Relaxed surfaces of SrCo2Si2 (I4/mmm)

Miller indices refer to the conventional cell with roughly a = 3.9 Å, c = 10.9 Å. A slab's termination, or an adsorbate's site, needn't be the most stable one. Unless it was free, the lattice is the bulk crystal's, which may come from another functional.

A (001) slab with Cl added as an adsorbate (ClCo8Si8Sr4), relaxed in RPBE with the first 13 atoms held:
21
Lattice="5.6144 0 0 0 5.6144 0 0 0 26.2915" pbc="T T F"
Sr 0 0 6.605
Si 2.807 0 8.034
Si 0 2.807 8.034
Co 1.412 1.412 9.164
Co 4.202 1.412 9.164
Co 1.412 4.202 9.164
Co 4.202 4.202 9.164
Si 0 0 10.263
Si 2.807 2.807 10.282
Sr 2.807 0 11.896
Sr 0 2.807 11.896
Si 0 0 13.51
Si 2.807 2.807 13.528
Co 1.403 1.396 14.629
Co 4.211 1.396 14.63
Co 1.403 4.218 14.629
Co 4.211 4.218 14.63
Si 2.807 0 15.732
Si 0 2.807 15.654
Sr 2.807 2.807 17.506
Cl 0 2.807 18.684

A (001) slab with Cl added as an adsorbate (ClCo8Si8Sr4), relaxed in RPBE with the first 13 atoms held:
21
Lattice="5.6144 0 0 0 5.6144 0 0 0 26.2915" pbc="T T F"
Sr 0 0 6.605
Si 2.807 0 8.034
Si 0 2.807 8.034
Co 1.412 1.412 9.164
Co 4.202 1.412 9.164
Co 1.412 4.202 9.164
Co 4.202 4.202 9.164
Si 0 0 10.263
Si 2.807 2.807 10.282
Sr 2.807 0 11.896
Sr 0 2.807 11.896
Si 0 0 13.51
Si 2.807 2.807 13.528
Co 1.399 1.399 14.627
Co 4.216 1.4 14.631
Co 1.4 4.216 14.631
Co 4.214 4.214 14.613
Si 5.613 2.811 15.684
Si 2.811 5.613 15.684
Sr 2.824 2.824 17.599
Cl 4.41 4.41 19.085
